Relaxed crystal structures

BiSbO3 (P21/c), relaxed in r2SCAN:
{"group": "P2_1/c", "cell": {"a": 5.041, "b": 12.576, "c": 5.568, "beta": 89.74}, "sites": [["Sb", "4e", 0.0505, 0.123, 0.1683], ["Bi", "4e", 0.47, 0.3714, 0.1841], ["O", "4e", 0.2803, 0.2365, 0.0103], ["O", "4e", 0.1352, 0.0541, 0.8502], ["O", "4e", 0.3417, 0.4428, 0.8475]]}

BiAsO3 (P21/c), relaxed in r2SCAN:
{"group": "P2_1/c", "cell": {"a": 4.708, "b": 13.167, "c": 5.477, "beta": 87.02}, "sites": [["As", "4e", 0.1927, 0.1538, 0.175], ["Bi", "4e", 0.5958, 0.385, 0.1949], ["O", "4e", 0.472, 0.2325, 0.0574], ["O", "4e", 0.2099, 0.08, 0.9026], ["O", "4e", 0.3839, 0.4308, 0.8637]]}

BiAsO3 (P21/c), relaxed in r2SCAN:
{"group": "P2_1/c", "cell": {"a": 4.538, "b": 12.564, "c": 6.762, "beta": 125.84}, "sites": [["Bi", "4e", 0.1811, 0.1463, 0.1676], ["As", "4e", 0.2726, 0.0824, 0.7299], ["O", "4e", 0.0382, 0.5762, 0.6915], ["O", "4e", 0.0996, 0.1933, 0.5276], ["O", "4e", 0.397, 0.6486, 0.4911]]}

Sn2SiO4 (Cc), relaxed in r2SCANh:
{"group": "Cc", "cell": {"a": 15.186, "b": 5.557, "c": 5.426, "beta": 89.23}, "sites": [["Sn", "4a", 0.167, 0.305, 0.275], ["Sn", "4a", 0.8468, 0.1875, 0.2569], ["Si", "4a", -0.0062, 0.3517, 0.6833], ["O", "4a", 0.1013, 0.3529, 0.6701], ["O", "4a", 0.9333, 0.1171, 0.641], ["O", "4a", 0.2591, 0.4918, 0.4883], ["O", "4a", -0.0309, 0.4661, 0.9531]]}

Bi2Sb2SiO8 (Pcca), relaxed in r2SCAN:
{"group": "Pcca", "cell": {"a": 29.598, "b": 4.871, "c": 5.55}, "sites": [["Bi", "8f", 0.092, 0.282, 0.1491], ["Sb", "8f", 0.1987, 0.215, 0.4942], ["Si", "4c", 0, 0.8061, 0.25], ["O", "4a", 0, 0, 0], ["O", "8f", 0.0461, 0.3683, 0.7679], ["O", "8f", 0.1251, 0.4054, 0.4715], ["O", "8f", 0.1683, 0.0817, 0.1845], ["O", "4d", 0.25, 0, 0.3389]]}

BiSbO3 (P21/c), relaxed in r2SCANh:
{"group": "P2_1/c", "cell": {"a": 5.583, "b": 8.76, "c": 7.468, "beta": 112.7}, "sites": [["Sb", "4e", 0.5169, 0.1592, 0.3462], ["Bi", "4e", 0.0542, 0.0467, 0.7765], ["O", "4e", 0.7753, 0.3272, 0.7193], ["O", "4e", 0.2477, 0.0397, 0.1342], ["O", "4e", 0.2675, 0.0148, 0.5091]]}

BiSbO3 (P21/c), relaxed in r2SCAN:
{"group": "P2_1/c", "cell": {"a": 5.607, "b": 8.654, "c": 7.469, "beta": 112.54}, "sites": [["Sb", "4e", 0.5167, 0.1623, 0.3475], ["Bi", "4e", 0.0536, 0.0473, 0.7762], ["O", "4e", 0.7769, 0.3215, 0.7205], ["O", "4e", 0.2483, 0.0414, 0.1331], ["O", "4e", 0.2685, 0.0161, 0.5108]]}

BiAsO3 (P2/c), relaxed in r2SCANh:
{"group": "P2/n", "cell": {"a": 4.87, "b": 5.458, "c": 13.555, "beta": 77.91}, "sites": [["As", "4g", 0.093, 0.1912, 0.1491], ["Bi", "4g", 0.4952, 0.7048, 0.1181], ["O", "2e", 0.25, 0.0674, 0.25], ["O", "2e", 0.25, 0.5543, 0.25], ["O", "4g", 0.1513, 0.9062, 0.086], ["O", "4g", 0.3763, 0.3478, 0.0701]]}

BiAsO3 (P-1), relaxed in r2SCAN:
{"group": "P-1", "cell": {"a": 5.477, "b": 8.521, "c": 23.089, "alpha": 90.26, "beta": 115.8, "gamma": 89.42}, "sites": [["As", "2i", 0.9697, 0.5102, 0.9095], ["Bi", "2i", 0.5391, 0.3209, 0.9562], ["O", "2i", 0.8129, 0.3268, 0.9095], ["O", "2i", 0.1932, 0.443, 0.8762], ["O", "2i", 0.2475, 0.4768, 0.9921], ["As", "2i", 0.5634, 0.3481, 0.2773], ["As", "2i", 0.5237, 0.3435, 0.6077], ["Bi", "2i", 0.9891, 0.5568, 0.2449], ["Bi", "2i", 0.9418, 0.5543, 0.5758], ["O", "2i", 0.7921, 0.3284, 0.2396], ["O", "2i", 0.7443, 0.3262, 0.5683], ["O", "2i", 0.297, 0.4642, 0.22], ["O", "2i", 0.2436, 0.4515, 0.5477], ["O", "2i", 0.2883, 0.4955, 0.345], ["O", "2i", 0.2443, 0.4943, 0.673], ["As", "2i", 0.5328, 0.1693, 0.1089], ["As", "2i", 0.542, 0.1574, 0.4416], ["As", "2i", 0.5191, 0.15, 0.7765], ["Bi", "2i", 0.9691, 0.9613, 0.0821], ["Bi", "2i", 0.9684, 0.9439, 0.411], ["Bi", "2i", 0.9387, 0.9356, 0.7414], ["O", "2i", 0.732, 0.1852, 0.0633], ["O", "2i", 0.7663, 0.1719, 0.404], ["O", "2i", 0.7397, 0.1676, 0.7386], ["O", "2i", 0.2654, 0.0472, 0.0508], ["O", "2i", 0.2627, 0.0468, 0.3816], ["O", "2i", 0.2402, 0.0434, 0.7163], ["O", "2i", 0.2897, 0.0162, 0.1765], ["O", "2i", 0.2679, 0.0036, 0.5094], ["O", "2i", 0.2443, -0.0154, 0.8434]]}

Bi7As9O24 (P1), relaxed in r2SCANh:
{"group": "P1", "cell": {"a": 5.404, "b": 17.517, "c": 7.728, "alpha": 89.69, "beta": 117.33, "gamma": 90.38}, "sites": [["As", "1a", 0.5355, 0.075, 0.326], ["As", "1a", 0.4167, 0.9262, 0.6707], ["As", "1a", 0.9801, 0.9826, 0.2554], ["As", "1a", 0.5158, 0.176, 0.8291], ["As", "1a", 0.45, 0.3275, 0.1754], ["As", "1a", 0.5215, 0.576, 0.3267], ["As", "1a", 0.4432, 0.4239, 0.6795], ["As", "1a", 0.523, 0.6728, 0.8273], ["As", "1a", 0.4584, 0.8268, 0.1752], ["Bi", "1a", 0.0024, 0.0283, 0.7826], ["Bi", "1a", 0.0357, 0.225, 0.272], ["Bi", "1a", 0.9308, 0.2791, 0.7281], ["Bi", "1a", 0.0283, 0.5274, 0.7746], ["Bi", "1a", 0.936, 0.473, 0.2334], ["Bi", "1a", 0.043, 0.7235, 0.271], ["Bi", "1a", 0.9365, 0.7744, 0.7282], ["O", "1a", 0.7609, 0.0671, 0.2109], ["O", "1a", 0.1925, 0.9211, 0.7807], ["O", "1a", 0.2122, 0.0228, 0.1629], ["O", "1a", 0.6856, 0.9839, 0.8435], ["O", "1a", 0.213, 0.005, 0.5068], ["O", "1a", 0.6955, 0.0019, 0.4885], ["O", "1a", 0.7249, 0.169, 0.7061], ["O", "1a", 0.2392, 0.3317, 0.2984], ["O", "1a", 0.2312, 0.2291, 0.6488], ["O", "1a", 0.7356, 0.273, 0.3527], ["O", "1a", 0.249, 0.2509, 0.0265], ["O", "1a", 0.7179, 0.2536, 0.9752], ["O", "1a", 0.7364, 0.5803, 0.2078], ["O", "1a", 0.2222, 0.4162, 0.7942], ["O", "1a", 0.2355, 0.5209, 0.1504], ["O", "1a", 0.7289, 0.4775, 0.8589], ["O", "1a", 0.2495, 0.5014, 0.532], ["O", "1a", 0.7145, 0.4989, 0.4781], ["O", "1a", 0.741, 0.6638, 0.7095], ["O", "1a", 0.258, 0.8287, 0.3035], ["O", "1a", 0.2388, 0.7261, 0.6463], ["O", "1a", 0.7436, 0.7714, 0.3491], ["O", "1a", 0.2576, 0.7496, 0.0231], ["O", "1a", 0.7247, 0.7505, 0.9689]]}

Bi7As9O24 (P1), relaxed in r2SCAN:
{"group": "P1", "cell": {"a": 5.415, "b": 17.306, "c": 7.727, "alpha": 89.69, "beta": 117.01, "gamma": 90.31}, "sites": [["As", "1a", 0.5355, 0.075, 0.326], ["As", "1a", 0.4201, 0.9235, 0.6668], ["As", "1a", 0.9803, 0.9819, 0.2537], ["As", "1a", 0.5172, 0.1732, 0.8275], ["As", "1a", 0.453, 0.3276, 0.1714], ["As", "1a", 0.5216, 0.5767, 0.325], ["As", "1a", 0.4452, 0.4214, 0.676], ["As", "1a", 0.5229, 0.6707, 0.8257], ["As", "1a", 0.4597, 0.8279, 0.1712], ["Bi", "1a", 0.0034, 0.027, 0.7796], ["Bi", "1a", 0.0387, 0.2236, 0.2686], ["Bi", "1a", 0.9339, 0.2783, 0.7256], ["Bi", "1a", 0.0278, 0.5268, 0.7714], ["Bi", "1a", 0.9374, 0.472, 0.2317], ["Bi", "1a", 0.0437, 0.7231, 0.2673], ["Bi", "1a", 0.9375, 0.774, 0.7257], ["O", "1a", 0.7646, 0.0693, 0.2113], ["O", "1a", 0.192, 0.9164, 0.7752], ["O", "1a", 0.2126, 0.0221, 0.1591], ["O", "1a", 0.6855, 0.9821, 0.8423], ["O", "1a", 0.2153, 0.0045, 0.5052], ["O", "1a", 0.6963, -0.0005, 0.4846], ["O", "1a", 0.7309, 0.1643, 0.7066], ["O", "1a", 0.2386, 0.3334, 0.2933], ["O", "1a", 0.2354, 0.2274, 0.6447], ["O", "1a", 0.737, 0.2722, 0.3512], ["O", "1a", 0.252, 0.2491, 0.025], ["O", "1a", 0.7191, 0.2525, 0.9716], ["O", "1a", 0.7402, 0.5824, 0.2075], ["O", "1a", 0.2194, 0.4117, 0.7885], ["O", "1a", 0.2374, 0.5208, 0.1464], ["O", "1a", 0.7282, 0.4758, 0.858], ["O", "1a", 0.2516, 0.5008, 0.531], ["O", "1a", 0.7144, 0.4976, 0.4743], ["O", "1a", 0.7458, 0.6596, 0.7101], ["O", "1a", 0.255, 0.8313, 0.2979], ["O", "1a", 0.241, 0.7248, 0.6418], ["O", "1a", 0.7427, 0.7715, 0.3474], ["O", "1a", 0.259, 0.7489, 0.021], ["O", "1a", 0.724, 0.7503, 0.9645]]}

Bi7As9O24 (P1), relaxed in r2SCAN:
{"group": "P1", "cell": {"a": 9.104, "b": 12.689, "c": 6.767, "alpha": 90.17, "beta": 125.99, "gamma": 89.64}, "sites": [["As", "1a", 0.0465, 0.156, 0.102], ["As", "1a", 0.1365, 0.0986, 0.723], ["As", "1a", 0.6329, 0.0871, 0.7066], ["As", "1a", 0.3567, 0.5898, 0.7461], ["As", "1a", 0.8548, 0.5856, 0.7437], ["As", "1a", 0.355, 0.9231, 0.2492], ["As", "1a", 0.8634, 0.9176, 0.257], ["As", "1a", 0.1243, 0.4098, 0.2077], ["As", "1a", 0.6309, 0.4236, 0.2115], ["Bi", "1a", 0.5902, 0.1534, 0.1552], ["Bi", "1a", 0.4003, 0.6536, 0.3081], ["Bi", "1a", 0.9001, 0.6502, 0.3092], ["Bi", "1a", 0.4042, 0.8613, 0.8136], ["Bi", "1a", 0.9048, 0.8546, 0.8185], ["Bi", "1a", 0.0851, 0.3607, 0.6532], ["Bi", "1a", 0.5841, 0.3604, 0.6444], ["O", "1a", 0.0102, 0.5799, 0.666], ["O", "1a", 0.5113, 0.5839, 0.667], ["O", "1a", 0.4884, 0.0846, 0.7983], ["O", "1a", 0.9853, 0.0962, 0.8185], ["O", "1a", 0.4697, 0.4238, 0.2797], ["O", "1a", 0.9744, 0.4237, 0.2911], ["O", "1a", 0.0209, 0.9103, 0.1859], ["O", "1a", 0.5088, 0.9318, 0.1682], ["O", "1a", 0.0321, 0.2037, 0.5158], ["O", "1a", 0.5616, 0.2005, 0.5205], ["O", "1a", 0.4389, 0.7014, 0.9437], ["O", "1a", 0.9412, 0.6959, 0.9443], ["O", "1a", 0.4455, 0.8111, 0.4486], ["O", "1a", 0.9354, 0.8062, 0.455], ["O", "1a", 0.0286, 0.2937, 0.0104], ["O", "1a", 0.564, 0.3113, 0.0199], ["O", "1a", 0.1875, 0.6506, 0.4615], ["O", "1a", 0.6877, 0.6492, 0.4624], ["O", "1a", 0.3064, 0.1669, -0.0125], ["O", "1a", 0.8129, 0.1462, -0.0012], ["O", "1a", 0.2968, 0.3554, 0.4943], ["O", "1a", 0.7982, 0.3652, 0.5011], ["O", "1a", 0.1913, 0.8574, 0.969], ["O", "1a", 0.6914, 0.8572, 0.9723]]}

Bi7As9O24 (P1), relaxed in r2SCAN:
{"group": "P1", "cell": {"a": 4.544, "b": 25.487, "c": 6.761, "alpha": 90.21, "beta": 126.04, "gamma": 89.59}, "sites": [["As", "1a", 0.105, 0.077, 0.122], ["As", "1a", 0.2701, 0.0464, 0.7339], ["As", "1a", 0.7036, 0.2928, 0.7533], ["As", "1a", 0.6956, 0.4578, 0.2522], ["As", "1a", 0.2489, 0.2043, 0.2245], ["As", "1a", 0.2356, 0.5401, 0.7131], ["As", "1a", 0.6744, 0.7874, 0.7462], ["As", "1a", 0.6973, 0.9537, 0.2646], ["As", "1a", 0.2207, 0.7054, 0.2072], ["Bi", "1a", 0.7882, 0.3239, 0.3136], ["Bi", "1a", 0.7856, 0.4277, 0.8135], ["Bi", "1a", 0.17, 0.1796, 0.667], ["Bi", "1a", 0.1449, 0.572, 0.151], ["Bi", "1a", 0.7618, 0.8201, 0.3111], ["Bi", "1a", 0.7816, 0.9221, 0.8266], ["Bi", "1a", 0.1327, 0.6745, 0.6459], ["O", "1a", 0.0157, 0.2908, 0.6759], ["O", "1a", 0.9814, 0.0483, 0.8361], ["O", "1a", 0.9362, 0.2086, 0.2992], ["O", "1a", 0.0067, 0.4607, 0.1747], ["O", "1a", -0.0171, 0.7834, 0.6663], ["O", "1a", 0.9264, 0.5366, 0.7925], ["O", "1a", 0.9083, 0.7073, 0.2836], ["O", "1a", 0.012, 0.9508, 0.1914], ["O", "1a", 0.1068, 0.1012, 0.545], ["O", "1a", 0.8633, 0.3484, 0.9496], ["O", "1a", 0.8684, 0.4024, 0.4518], ["O", "1a", 0.0911, 0.1457, 0.035], ["O", "1a", 0.0595, 0.5948, 0.5114], ["O", "1a", 0.8506, 0.8426, 0.9467], ["O", "1a", 0.8454, 0.8974, 0.4607], ["O", "1a", 0.0549, 0.6503, 0.0058], ["O", "1a", 0.3636, 0.3225, 0.4658], ["O", "1a", 0.6406, 0.0757, 0.0185], ["O", "1a", 0.5949, 0.18, 0.5187], ["O", "1a", 0.3629, 0.4261, 0.9708], ["O", "1a", 0.3394, 0.819, 0.4651], ["O", "1a", 0.5674, 0.572, -0.0058], ["O", "1a", 0.5553, 0.673, 0.4877], ["O", "1a", 0.3549, 0.9235, 0.9776]]}
